Relaxed structures from a DFT study of H2 adsorbed on Ru(0001) precovered with 0.6 cymene per nm²

They can include metastable forms and reference structures, such as a clean host or a free molecule. Learned potentials proposed many of the starting structures, and made any amorphous part.

A slab (C10H16Ru100), relaxed in rev-vdW-DF2 with the first 50 atoms held:
126
Lattice="13.5531 0 0 -6.7765 11.7373 0 0 0 25" pbc="T T F"
Ru 0 1.565 6
Ru 2.711 1.565 6
Ru 5.421 1.565 6
Ru 8.132 1.565 6
Ru 10.842 1.565 6
Ru -1.355 3.912 6
Ru 1.355 3.912 6
Ru 4.066 3.912 6
Ru 6.777 3.912 6
Ru 9.487 3.912 6
Ru -2.711 6.26 6
Ru 0 6.26 6
Ru 2.711 6.26 6
Ru 5.421 6.26 6
Ru 8.132 6.26 6
Ru -4.066 8.607 6
Ru -1.355 8.607 6
Ru 1.355 8.607 6
Ru 4.066 8.607 6
Ru 6.776 8.607 6
Ru -5.421 10.955 6
Ru -2.711 10.955 6
Ru 0 10.955 6
Ru 2.711 10.955 6
Ru 5.421 10.955 6
Ru 1.355 0.782 8.138
Ru 4.066 0.782 8.138
Ru 6.777 0.782 8.138
Ru 9.487 0.782 8.138
Ru 12.198 0.782 8.138
Ru 0 3.13 8.138
Ru 2.711 3.13 8.138
Ru 5.421 3.13 8.138
Ru 8.132 3.13 8.138
Ru 10.843 3.13 8.138
Ru -1.355 5.477 8.138
Ru 1.355 5.477 8.138
Ru 4.066 5.477 8.138
Ru 6.777 5.477 8.138
Ru 9.487 5.477 8.138
Ru -2.711 7.825 8.138
Ru 0 7.825 8.138
Ru 2.711 7.825 8.138
Ru 5.421 7.825 8.138
Ru 8.132 7.825 8.138
Ru -4.066 10.172 8.138
Ru -1.355 10.172 8.138
Ru 1.355 10.172 8.138
Ru 4.066 10.172 8.138
Ru 6.777 10.172 8.138
Ru 5.421 1.565 10.249
Ru -0.004 1.567 10.275
Ru 2.711 1.571 10.276
Ru 8.13 1.567 10.276
Ru 10.842 1.562 10.276
Ru -1.354 3.908 10.273
Ru 1.35 3.913 10.285
Ru 4.06 3.91 10.276
Ru 6.774 3.912 10.284
Ru 9.489 3.913 10.289
Ru -2.72 6.265 10.269
Ru 0.004 6.26 10.277
Ru 2.709 6.26 10.277
Ru 5.422 6.263 10.259
Ru 8.126 6.255 10.268
Ru -4.061 8.614 10.258
Ru -1.356 8.601 10.291
Ru 1.356 8.61 10.274
Ru 4.068 8.606 10.279
Ru 6.77 8.61 10.27
Ru -5.423 10.947 10.262
Ru -2.717 10.956 10.287
Ru 0.001 10.954 10.279
Ru 2.707 10.953 10.268
Ru 5.422 10.955 10.28
Ru 1.32 0.769 12.331
Ru 9.527 0.772 12.334
Ru 12.2 0.779 12.342
Ru 0.002 3.124 12.342
Ru 10.839 3.127 12.34
Ru -1.358 5.477 12.337
Ru 1.359 5.48 12.341
Ru 4.057 5.516 12.331
Ru 6.774 5.499 12.326
Ru 9.498 5.457 12.333
Ru -2.697 7.802 12.33
Ru 0.01 7.802 12.337
Ru 2.709 7.824 12.342
Ru 5.393 7.833 12.334
Ru 1.399 10.148 12.331
Ru -4.104 10.172 12.327
Ru 4.06 10.174 12.342
Ru 6.762 10.195 12.334
Ru 4.033 0.768 12.362
Ru 6.814 0.765 12.364
Ru 2.662 3.156 12.354
Ru 5.418 3.174 12.398
Ru 8.174 3.151 12.355
Ru 8.123 7.826 12.429
Ru -1.353 10.127 12.369
H 7.811 7.487 14.089
H 8.436 8.194 14.083
H -1.362 9.674 14.191
C 4.199 2.34 14.407
C 6.644 2.355 14.411
C 4.191 0.893 14.522
C 6.669 0.908 14.525
C 5.417 3.109 14.542
C 5.436 0.166 14.599
H 3.261 2.851 14.685
H 7.575 2.877 14.689
H 3.288 0.443 14.933
H 7.579 0.469 14.934
H 4.515 5.015 15.043
H 6.298 5.019 15.052
C -1.332 10.455 15.062
H 0.843 10.157 15.165
C 5.407 4.414 15.293
H -3.5 10.161 15.26
C -0.053 10.043 15.796
C -2.579 10.052 15.854
H -2.503 8.994 16.142
H -0.115 8.981 16.07
H 5.403 4.229 16.383
H 0.078 10.637 16.714
H -2.673 10.659 16.769

A slab (C10H16Ru100), relaxed in rev-vdW-DF2 with the first 50 atoms held:
126
Lattice="13.5531 0 0 -6.7765 11.7373 0 0 0 25" pbc="T T F"
Ru 0 1.565 6
Ru 2.711 1.565 6
Ru 5.421 1.565 6
Ru 8.132 1.565 6
Ru 10.842 1.565 6
Ru -1.355 3.912 6
Ru 1.355 3.912 6
Ru 4.066 3.912 6
Ru 6.777 3.912 6
Ru 9.487 3.912 6
Ru -2.711 6.26 6
Ru 0 6.26 6
Ru 2.711 6.26 6
Ru 5.421 6.26 6
Ru 8.132 6.26 6
Ru -4.066 8.607 6
Ru -1.355 8.607 6
Ru 1.355 8.607 6
Ru 4.066 8.607 6
Ru 6.776 8.607 6
Ru -5.421 10.955 6
Ru -2.711 10.955 6
Ru 0 10.955 6
Ru 2.711 10.955 6
Ru 5.421 10.955 6
Ru 1.355 0.782 8.138
Ru 4.066 0.782 8.138
Ru 6.777 0.782 8.138
Ru 9.487 0.782 8.138
Ru 12.198 0.782 8.138
Ru 0 3.13 8.138
Ru 2.711 3.13 8.138
Ru 5.421 3.13 8.138
Ru 8.132 3.13 8.138
Ru 10.843 3.13 8.138
Ru -1.355 5.477 8.138
Ru 1.355 5.477 8.138
Ru 4.066 5.477 8.138
Ru 6.777 5.477 8.138
Ru 9.487 5.477 8.138
Ru -2.711 7.825 8.138
Ru 0 7.825 8.138
Ru 2.711 7.825 8.138
Ru 5.421 7.825 8.138
Ru 8.132 7.825 8.138
Ru -4.066 10.172 8.138
Ru -1.355 10.172 8.138
Ru 1.355 10.172 8.138
Ru 4.066 10.172 8.138
Ru 6.777 10.172 8.138
Ru 1.353 8.608 10.248
Ru -0.009 1.57 10.266
Ru 2.714 1.567 10.276
Ru 5.417 1.566 10.272
Ru 8.13 1.569 10.262
Ru 10.839 1.56 10.263
Ru -1.353 3.918 10.263
Ru 1.354 3.911 10.29
Ru 4.067 3.917 10.278
Ru 6.778 3.913 10.278
Ru 9.482 3.916 10.272
Ru -2.715 6.26 10.262
Ru -0.001 6.262 10.285
Ru 2.708 6.259 10.276
Ru 5.418 6.262 10.264
Ru 8.132 6.259 10.278
Ru -4.069 8.611 10.272
Ru -1.359 8.609 10.278
Ru 4.065 8.61 10.276
Ru 6.773 8.604 10.278
Ru -5.421 10.951 10.276
Ru -2.719 10.959 10.286
Ru -0.003 10.958 10.278
Ru 2.708 10.954 10.284
Ru 5.422 10.957 10.29
Ru 1.351 0.785 12.337
Ru 4.054 0.805 12.338
Ru 6.781 0.829 12.33
Ru 9.484 0.802 12.329
Ru 12.204 0.76 12.334
Ru 0.023 3.136 12.334
Ru 2.713 3.13 12.341
Ru 5.422 3.126 12.343
Ru 8.102 3.132 12.335
Ru 4.097 5.446 12.332
Ru -1.374 5.47 12.329
Ru 6.776 5.478 12.339
Ru 9.47 5.502 12.335
Ru -2.749 7.798 12.33
Ru 5.464 7.814 12.332
Ru 8.136 7.826 12.343
Ru -4.091 10.172 12.338
Ru 6.777 10.17 12.341
Ru 10.834 3.135 12.425
Ru 1.357 5.431 12.355
Ru -0.031 7.808 12.36
Ru 2.754 7.8 12.407
Ru -1.399 10.198 12.366
Ru 1.355 10.207 12.36
Ru 4.107 10.194 12.355
H 10.598 2.728 14.086
H 11.065 3.543 14.086
H -1.762 10.414 14.196
C 1.447 7.144 14.411
C 2.668 9.259 14.411
C 0.184 7.852 14.519
C 1.422 9.998 14.519
C 2.716 7.822 14.551
C 0.166 9.293 14.595
H 1.426 6.075 14.688
H 3.583 9.812 14.688
H -0.654 7.29 14.931
H 1.49 11.005 14.93
H 3.927 6.094 15.043
H 4.818 7.638 15.043
C -1.088 10.016 15.063
H 6.514 0.31 15.22
H -2.437 8.287 15.202
C 3.851 7.167 15.292
C -2.074 9.123 15.821
C -0.806 11.31 15.833
H 5.019 0.039 16.124
H -2.956 9.713 16.108
H 3.697 7.255 16.383
H -1.611 8.717 16.735
H -0.223 11.102 16.745

A slab (C10H16Ru100), relaxed in rev-vdW-DF2 with the first 50 atoms held:
126
Lattice="13.5531 0 0 -6.7765 11.7373 0 0 0 25" pbc="T T F"
Ru 0 1.565 6
Ru 2.711 1.565 6
Ru 5.421 1.565 6
Ru 8.132 1.565 6
Ru 10.842 1.565 6
Ru -1.355 3.912 6
Ru 1.355 3.912 6
Ru 4.066 3.912 6
Ru 6.777 3.912 6
Ru 9.487 3.912 6
Ru -2.711 6.26 6
Ru 0 6.26 6
Ru 2.711 6.26 6
Ru 5.421 6.26 6
Ru 8.132 6.26 6
Ru -4.066 8.607 6
Ru -1.355 8.607 6
Ru 1.355 8.607 6
Ru 4.066 8.607 6
Ru 6.776 8.607 6
Ru -5.421 10.955 6
Ru -2.711 10.955 6
Ru 0 10.955 6
Ru 2.711 10.955 6
Ru 5.421 10.955 6
Ru 1.355 0.782 8.138
Ru 4.066 0.782 8.138
Ru 6.777 0.782 8.138
Ru 9.487 0.782 8.138
Ru 12.198 0.782 8.138
Ru 0 3.13 8.138
Ru 2.711 3.13 8.138
Ru 5.421 3.13 8.138
Ru 8.132 3.13 8.138
Ru 10.843 3.13 8.138
Ru -1.355 5.477 8.138
Ru 1.355 5.477 8.138
Ru 4.066 5.477 8.138
Ru 6.777 5.477 8.138
Ru 9.487 5.477 8.138
Ru -2.711 7.825 8.138
Ru 0 7.825 8.138
Ru 2.711 7.825 8.138
Ru 5.421 7.825 8.138
Ru 8.132 7.825 8.138
Ru -4.066 10.172 8.138
Ru -1.355 10.172 8.138
Ru 1.355 10.172 8.138
Ru 4.066 10.172 8.138
Ru 6.777 10.172 8.138
Ru 2.71 1.567 10.248
Ru -0.009 1.567 10.273
Ru 5.416 1.567 10.274
Ru 8.136 1.567 10.271
Ru 10.842 1.555 10.258
Ru -1.358 3.92 10.284
Ru 1.357 3.917 10.282
Ru 4.064 3.91 10.278
Ru 6.775 3.912 10.289
Ru 9.478 3.918 10.268
Ru -2.711 6.259 10.27
Ru -0.005 6.262 10.28
Ru 2.705 6.263 10.269
Ru 5.418 6.265 10.275
Ru 8.132 6.265 10.281
Ru -4.068 8.613 10.284
Ru -1.353 8.615 10.278
Ru 1.359 8.609 10.273
Ru 4.065 8.609 10.274
Ru 6.772 8.607 10.277
Ru -5.416 10.957 10.276
Ru -2.715 10.956 10.276
Ru -0.003 10.955 10.263
Ru 2.708 10.957 10.28
Ru 5.419 10.961 10.273
Ru 12.171 0.738 12.328
Ru 6.823 0.772 12.328
Ru 9.48 0.762 12.338
Ru 8.101 3.128 12.332
Ru -0.022 3.159 12.347
Ru -1.351 5.52 12.335
Ru 1.358 5.524 12.332
Ru 4.073 5.515 12.332
Ru 6.765 5.481 12.339
Ru 9.467 5.503 12.336
Ru -2.705 7.827 12.341
Ru 0.001 7.825 12.341
Ru 2.71 7.826 12.341
Ru 5.424 7.828 12.342
Ru 8.131 7.834 12.34
Ru -1.322 10.143 12.331
Ru 1.36 10.174 12.337
Ru 4.068 10.171 12.343
Ru 6.747 10.157 12.33
Ru 1.328 0.769 12.362
Ru 4.112 0.757 12.414
Ru 10.816 3.149 12.418
Ru 2.713 3.166 12.371
Ru 5.463 3.15 12.353
Ru -4.064 10.127 12.355
H 10.689 2.632 14.051
H 10.688 3.587 14.075
H -0.366 3.285 14.23
C 2.838 0.099 14.41
C 4.077 2.203 14.411
C 1.58 0.821 14.52
C 2.84 2.953 14.536
C 4.112 0.766 14.555
C 1.583 2.26 14.619
H 5 2.748 14.68
H -3.969 10.767 14.684
H 0.741 0.264 14.936
H 2.92 3.961 14.942
H 6.216 0.563 15.03
H -1.465 10.763 15.033
C 0.338 2.992 15.099
H 1.149 5.035 15.107
C 5.246 0.099 15.285
H 12.571 1.26 15.414
C 0.622 4.334 15.776
C -0.576 2.12 15.968
H -0.327 4.814 16.052
H -1.43 2.716 16.319
H 5.102 0.186 16.378
H 1.222 4.194 16.689
H -0.031 1.747 16.85

A slab (C10H16Ru100), relaxed in rev-vdW-DF2 with the first 50 atoms held:
126
Lattice="13.5531 0 0 -6.7765 11.7373 0 0 0 25" pbc="T T F"
Ru 0 1.565 6
Ru 2.711 1.565 6
Ru 5.421 1.565 6
Ru 8.132 1.565 6
Ru 10.842 1.565 6
Ru -1.355 3.912 6
Ru 1.355 3.912 6
Ru 4.066 3.912 6
Ru 6.777 3.912 6
Ru 9.487 3.912 6
Ru -2.711 6.26 6
Ru 0 6.26 6
Ru 2.711 6.26 6
Ru 5.421 6.26 6
Ru 8.132 6.26 6
Ru -4.066 8.607 6
Ru -1.355 8.607 6
Ru 1.355 8.607 6
Ru 4.066 8.607 6
Ru 6.776 8.607 6
Ru -5.421 10.955 6
Ru -2.711 10.955 6
Ru 0 10.955 6
Ru 2.711 10.955 6
Ru 5.421 10.955 6
Ru 1.355 0.782 8.138
Ru 4.066 0.782 8.138
Ru 6.777 0.782 8.138
Ru 9.487 0.782 8.138
Ru 12.198 0.782 8.138
Ru 0 3.13 8.138
Ru 2.711 3.13 8.138
Ru 5.421 3.13 8.138
Ru 8.132 3.13 8.138
Ru 10.843 3.13 8.138
Ru -1.355 5.477 8.138
Ru 1.355 5.477 8.138
Ru 4.066 5.477 8.138
Ru 6.777 5.477 8.138
Ru 9.487 5.477 8.138
Ru -2.711 7.825 8.138
Ru 0 7.825 8.138
Ru 2.711 7.825 8.138
Ru 5.421 7.825 8.138
Ru 8.132 7.825 8.138
Ru -4.066 10.172 8.138
Ru -1.355 10.172 8.138
Ru 1.355 10.172 8.138
Ru 4.066 10.172 8.138
Ru 6.777 10.172 8.138
Ru 9.484 3.916 10.249
Ru 0 1.566 10.264
Ru 2.708 1.564 10.272
Ru 5.42 1.569 10.276
Ru 8.134 1.564 10.269
Ru 10.836 1.566 10.283
Ru -1.357 3.915 10.276
Ru 1.354 3.91 10.279
Ru 4.063 3.912 10.273
Ru 6.774 3.913 10.279
Ru -2.712 6.255 10.274
Ru -0.002 6.264 10.29
Ru 2.711 6.261 10.284
Ru 5.418 6.262 10.283
Ru 8.132 6.264 10.281
Ru -4.075 8.608 10.268
Ru -1.352 8.614 10.27
Ru 1.353 8.597 10.255
Ru 4.06 8.614 10.27
Ru 6.78 8.607 10.272
Ru -5.419 10.96 10.273
Ru -2.714 10.954 10.279
Ru -0.007 10.96 10.271
Ru 2.713 10.96 10.284
Ru 5.422 10.956 10.284
Ru 1.36 0.779 12.34
Ru 4.062 0.785 12.341
Ru 6.731 0.778 12.328
Ru 9.512 0.758 12.347
Ru 12.232 0.755 12.331
Ru 0.041 3.119 12.331
Ru 2.715 3.132 12.343
Ru 5.383 3.103 12.33
Ru 1.357 5.468 12.342
Ru 4.043 5.479 12.335
Ru -0.018 7.807 12.335
Ru 2.722 7.803 12.335
Ru 5.407 7.848 12.334
Ru -2.701 7.864 12.329
Ru 8.133 7.872 12.332
Ru -4.065 10.17 12.342
Ru -1.385 10.176 12.334
Ru 4.1 10.177 12.337
Ru 6.777 10.168 12.342
Ru 8.103 3.108 12.367
Ru 10.88 3.108 12.406
Ru -1.312 5.503 12.351
Ru 6.736 5.502 12.367
Ru 9.49 5.516 12.365
Ru 1.351 10.184 12.42
H 1.378 9.605 14.043
H 1.314 10.549 14.101
H 6.358 5.727 14.193
C 9.584 2.466 14.421
C 10.784 4.593 14.413
C 8.315 3.163 14.528
C 9.533 5.321 14.523
C 10.847 3.156 14.552
C 8.283 4.603 14.6
H 9.576 1.399 14.701
H -1.859 5.155 14.687
H 7.481 2.594 14.938
H 9.59 6.328 14.933
H -0.601 2.993 15.038
H 12.073 1.442 15.055
C 7.021 5.315 15.063
H 5.681 3.575 15.166
C 11.99 2.516 15.295
H 7.834 7.348 15.257
C 6.03 4.409 15.798
C 7.292 6.598 15.855
H 5.14 4.991 16.076
H 6.336 7.054 16.148
H 11.841 2.614 16.386
H 6.481 3.998 16.715
H 7.871 6.38 16.766

A slab (C10H16Ru100), relaxed in rev-vdW-DF2 with the first 50 atoms held:
126
Lattice="13.5531 0 0 -6.7765 11.7373 0 0 0 25" pbc="T T F"
Ru 0 1.565 6
Ru 2.711 1.565 6
Ru 5.421 1.565 6
Ru 8.132 1.565 6
Ru 10.842 1.565 6
Ru -1.355 3.912 6
Ru 1.355 3.912 6
Ru 4.066 3.912 6
Ru 6.777 3.912 6
Ru 9.487 3.912 6
Ru -2.711 6.26 6
Ru 0 6.26 6
Ru 2.711 6.26 6
Ru 5.421 6.26 6
Ru 8.132 6.26 6
Ru -4.066 8.607 6
Ru -1.355 8.607 6
Ru 1.355 8.607 6
Ru 4.066 8.607 6
Ru 6.776 8.607 6
Ru -5.421 10.955 6
Ru -2.711 10.955 6
Ru 0 10.955 6
Ru 2.711 10.955 6
Ru 5.421 10.955 6
Ru 1.355 0.782 8.138
Ru 4.066 0.782 8.138
Ru 6.777 0.782 8.138
Ru 9.487 0.782 8.138
Ru 12.198 0.782 8.138
Ru 0 3.13 8.138
Ru 2.711 3.13 8.138
Ru 5.421 3.13 8.138
Ru 8.132 3.13 8.138
Ru 10.843 3.13 8.138
Ru -1.355 5.477 8.138
Ru 1.355 5.477 8.138
Ru 4.066 5.477 8.138
Ru 6.777 5.477 8.138
Ru 9.487 5.477 8.138
Ru -2.711 7.825 8.138
Ru 0 7.825 8.138
Ru 2.711 7.825 8.138
Ru 5.421 7.825 8.138
Ru 8.132 7.825 8.138
Ru -4.066 10.172 8.138
Ru -1.355 10.172 8.138
Ru 1.355 10.172 8.138
Ru 4.066 10.172 8.138
Ru 6.777 10.172 8.138
Ru 5.419 6.261 10.248
Ru -0.002 1.566 10.274
Ru 2.708 1.565 10.276
Ru 5.42 1.565 10.284
Ru 8.133 1.568 10.279
Ru 10.844 1.568 10.273
Ru -1.357 3.909 10.273
Ru 1.351 3.916 10.269
Ru 4.069 3.913 10.276
Ru 6.773 3.913 10.276
Ru 9.486 3.913 10.265
Ru -2.713 6.257 10.279
Ru -0.002 6.26 10.272
Ru 2.708 6.258 10.279
Ru 8.13 6.263 10.276
Ru -4.067 8.609 10.284
Ru -1.357 8.606 10.277
Ru 1.35 8.611 10.284
Ru 4.066 8.611 10.279
Ru 6.777 8.604 10.276
Ru -5.423 10.957 10.276
Ru -2.713 10.956 10.274
Ru 0 10.957 10.277
Ru 2.71 10.956 10.272
Ru 5.416 10.957 10.269
Ru 1.355 0.783 12.341
Ru 4.062 0.789 12.34
Ru 6.783 0.785 12.341
Ru 9.488 0.78 12.342
Ru 12.197 0.782 12.342
Ru 0 3.131 12.342
Ru 2.682 3.105 12.332
Ru 8.163 3.1 12.331
Ru 10.846 3.128 12.34
Ru -1.353 5.478 12.342
Ru 1.315 5.453 12.331
Ru 9.529 5.465 12.331
Ru -2.709 7.819 12.341
Ru -0.025 7.824 12.336
Ru -4.073 10.172 12.34
Ru -1.355 10.172 12.339
Ru 1.343 10.194 12.336
Ru 4.067 10.22 12.331
Ru 6.784 10.21 12.332
Ru 5.423 3.08 12.355
Ru 4.035 5.456 12.363
Ru 6.816 5.455 12.405
Ru 2.669 7.849 12.367
Ru 8.175 7.848 12.355
Ru 5.425 7.863 12.364
H 2.287 8.061 14.189
C 5.503 4.803 14.414
C 6.726 6.918 14.414
C 4.241 5.513 14.521
C 6.773 5.48 14.55
C 5.481 7.658 14.522
C 4.224 6.954 14.594
H 5.482 3.735 14.691
H 7.642 7.47 14.69
H 3.404 4.953 14.936
H 5.549 8.665 14.933
H 7.985 3.75 15.034
H 8.877 5.294 15.035
C 2.97 7.679 15.059
H 1.625 5.948 15.22
H 3.794 9.712 15.193
C 7.91 4.822 15.286
C 1.991 6.789 15.83
C 3.249 8.982 15.813
H 1.109 7.38 16.117
H 2.295 9.452 16.093
H 7.76 4.907 16.378
H 2.461 6.392 16.744
H 3.826 8.788 16.73
H 5.616 6.557 17.374
H 5.359 6.053 17.868

A slab (C10H16Ru100), relaxed in rev-vdW-DF2 with the first 50 atoms held:
126
Lattice="13.5531 0 0 -6.7765 11.7373 0 0 0 27.5" pbc="T T F"
Ru 0 1.565 6
Ru 2.711 1.565 6
Ru 5.421 1.565 6
Ru 8.132 1.565 6
Ru 10.842 1.565 6
Ru -1.355 3.912 6
Ru 1.355 3.912 6
Ru 4.066 3.912 6
Ru 6.777 3.912 6
Ru 9.487 3.912 6
Ru -2.711 6.26 6
Ru 0 6.26 6
Ru 2.711 6.26 6
Ru 5.421 6.26 6
Ru 8.132 6.26 6
Ru -4.066 8.607 6
Ru -1.355 8.607 6
Ru 1.355 8.607 6
Ru 4.066 8.607 6
Ru 6.776 8.607 6
Ru -5.421 10.955 6
Ru -2.711 10.955 6
Ru 0 10.955 6
Ru 2.711 10.955 6
Ru 5.421 10.955 6
Ru 1.355 0.782 8.138
Ru 4.066 0.782 8.138
Ru 6.777 0.782 8.138
Ru 9.487 0.782 8.138
Ru 12.198 0.782 8.138
Ru 0 3.13 8.138
Ru 2.711 3.13 8.138
Ru 5.421 3.13 8.138
Ru 8.132 3.13 8.138
Ru 10.843 3.13 8.138
Ru -1.355 5.477 8.138
Ru 1.355 5.477 8.138
Ru 4.066 5.477 8.138
Ru 6.777 5.477 8.138
Ru 9.487 5.477 8.138
Ru -2.711 7.825 8.138
Ru 0 7.825 8.138
Ru 2.711 7.825 8.138
Ru 5.421 7.825 8.138
Ru 8.132 7.825 8.138
Ru -4.066 10.172 8.138
Ru -1.355 10.172 8.138
Ru 1.355 10.172 8.138
Ru 4.066 10.172 8.138
Ru 6.777 10.172 8.138
Ru 5.418 6.262 10.248
Ru -0.002 1.567 10.274
Ru 2.707 1.566 10.276
Ru 5.42 1.565 10.285
Ru 8.133 1.568 10.279
Ru 10.844 1.568 10.273
Ru -1.357 3.909 10.273
Ru 1.351 3.916 10.269
Ru 4.069 3.914 10.276
Ru 6.773 3.913 10.276
Ru 9.486 3.913 10.265
Ru -2.713 6.257 10.279
Ru -0.002 6.26 10.273
Ru 2.707 6.257 10.278
Ru 8.129 6.264 10.275
Ru -4.066 8.609 10.284
Ru -1.358 8.606 10.277
Ru 1.348 8.611 10.284
Ru 4.067 8.612 10.279
Ru 6.776 8.604 10.275
Ru -5.423 10.957 10.276
Ru -2.713 10.957 10.274
Ru -0.001 10.958 10.277
Ru 2.71 10.957 10.272
Ru 5.416 10.957 10.269
Ru 1.355 0.782 12.341
Ru 4.062 0.789 12.34
Ru 6.782 0.785 12.341
Ru 9.487 0.78 12.343
Ru 12.196 0.783 12.342
Ru 0 3.131 12.342
Ru 2.681 3.105 12.332
Ru 8.163 3.1 12.331
Ru 10.846 3.128 12.34
Ru -1.354 5.478 12.343
Ru 1.315 5.454 12.33
Ru 9.528 5.465 12.331
Ru -2.71 7.819 12.341
Ru -0.025 7.824 12.337
Ru -4.073 10.172 12.34
Ru -1.356 10.172 12.34
Ru 1.343 10.195 12.336
Ru 4.067 10.221 12.332
Ru 6.783 10.21 12.332
Ru 5.423 3.082 12.355
Ru 4.035 5.456 12.364
Ru 6.816 5.455 12.405
Ru 2.669 7.849 12.362
Ru 8.175 7.849 12.354
Ru 5.424 7.861 12.363
H 2.31 8.08 14.194
C 5.505 4.803 14.408
C 6.731 6.916 14.417
C 4.244 5.515 14.523
C 6.776 5.477 14.548
C 5.489 7.657 14.525
C 4.231 6.955 14.602
H 5.482 3.734 14.685
H 7.647 7.466 14.693
H 3.406 4.954 14.936
H 5.558 8.667 14.925
H 7.984 3.746 15.035
H 8.876 5.291 15.049
C 2.979 7.684 15.066
H 1.623 5.959 15.207
H 3.809 9.713 15.22
C 7.908 4.818 15.29
C 1.989 6.795 15.824
C 3.262 8.979 15.833
H 1.11 7.388 16.112
H 2.31 9.449 16.118
H 7.749 4.901 16.381
H 2.452 6.388 16.738
H 3.841 8.774 16.748
H 9.32 5.542 18.797
H 8.86 6.014 19.156

A slab (C10H16Ru100), relaxed in rev-vdW-DF2 with the first 50 atoms held:
126
Lattice="13.5531 0 0 -6.7765 11.7373 0 0 0 27.5" pbc="T T F"
Ru 0 1.565 6
Ru 2.711 1.565 6
Ru 5.421 1.565 6
Ru 8.132 1.565 6
Ru 10.842 1.565 6
Ru -1.355 3.912 6
Ru 1.355 3.912 6
Ru 4.066 3.912 6
Ru 6.777 3.912 6
Ru 9.487 3.912 6
Ru -2.711 6.26 6
Ru 0 6.26 6
Ru 2.711 6.26 6
Ru 5.421 6.26 6
Ru 8.132 6.26 6
Ru -4.066 8.607 6
Ru -1.355 8.607 6
Ru 1.355 8.607 6
Ru 4.066 8.607 6
Ru 6.776 8.607 6
Ru -5.421 10.955 6
Ru -2.711 10.955 6
Ru 0 10.955 6
Ru 2.711 10.955 6
Ru 5.421 10.955 6
Ru 1.355 0.782 8.138
Ru 4.066 0.782 8.138
Ru 6.777 0.782 8.138
Ru 9.487 0.782 8.138
Ru 12.198 0.782 8.138
Ru 0 3.13 8.138
Ru 2.711 3.13 8.138
Ru 5.421 3.13 8.138
Ru 8.132 3.13 8.138
Ru 10.843 3.13 8.138
Ru -1.355 5.477 8.138
Ru 1.355 5.477 8.138
Ru 4.066 5.477 8.138
Ru 6.777 5.477 8.138
Ru 9.487 5.477 8.138
Ru -2.711 7.825 8.138
Ru 0 7.825 8.138
Ru 2.711 7.825 8.138
Ru 5.421 7.825 8.138
Ru 8.132 7.825 8.138
Ru -4.066 10.172 8.138
Ru -1.355 10.172 8.138
Ru 1.355 10.172 8.138
Ru 4.066 10.172 8.138
Ru 6.777 10.172 8.138
Ru 5.418 6.262 10.248
Ru -0.002 1.567 10.274
Ru 2.707 1.565 10.276
Ru 5.42 1.566 10.285
Ru 8.133 1.569 10.279
Ru 10.844 1.568 10.272
Ru -1.357 3.909 10.273
Ru 1.351 3.917 10.269
Ru 4.069 3.914 10.276
Ru 6.773 3.913 10.276
Ru 9.485 3.913 10.265
Ru -2.713 6.257 10.279
Ru -0.002 6.26 10.273
Ru 2.707 6.257 10.278
Ru 8.129 6.264 10.275
Ru -4.066 8.609 10.284
Ru -1.358 8.606 10.277
Ru 1.348 8.611 10.284
Ru 4.066 8.612 10.279
Ru 6.776 8.604 10.276
Ru -5.423 10.957 10.276
Ru -2.713 10.957 10.274
Ru -0.001 10.958 10.277
Ru 2.709 10.957 10.272
Ru 5.415 10.957 10.268
Ru 1.355 0.783 12.341
Ru 4.062 0.789 12.34
Ru 6.782 0.785 12.341
Ru 9.487 0.78 12.343
Ru 12.196 0.783 12.341
Ru 0 3.131 12.342
Ru 2.681 3.105 12.332
Ru 8.162 3.1 12.332
Ru 10.846 3.128 12.34
Ru -1.354 5.478 12.343
Ru 1.315 5.454 12.33
Ru 9.528 5.465 12.331
Ru -2.71 7.819 12.342
Ru -0.024 7.824 12.337
Ru -4.073 10.172 12.339
Ru -1.357 10.172 12.339
Ru 1.343 10.195 12.336
Ru 4.067 10.221 12.332
Ru 6.783 10.211 12.331
Ru 5.422 3.081 12.355
Ru 4.036 5.457 12.364
Ru 6.816 5.454 12.406
Ru 2.669 7.85 12.361
Ru 8.175 7.849 12.354
Ru 5.424 7.862 12.364
H 2.309 8.068 14.198
C 5.498 4.808 14.405
C 6.74 6.912 14.416
C 4.242 5.528 14.523
C 6.774 5.473 14.548
C 5.502 7.661 14.527
C 4.241 6.969 14.606
H 5.468 3.739 14.681
H 7.66 7.456 14.692
H 3.401 4.973 14.938
H 5.579 8.672 14.925
H 7.971 3.735 15.039
H 8.871 5.274 15.055
C 2.994 7.706 15.071
H 3.824 9.739 15.159
C 7.9 4.807 15.293
H 1.638 5.987 15.271
C 3.284 9.021 15.798
C 2.019 6.832 15.866
H 2.335 9.5 16.078
H 1.148 7.433 16.162
H 7.738 4.889 16.384
H 3.871 8.844 16.714
H 2.5 6.44 16.777
H 2.368 4.015 19.498
H 1.715 4.315 19.71
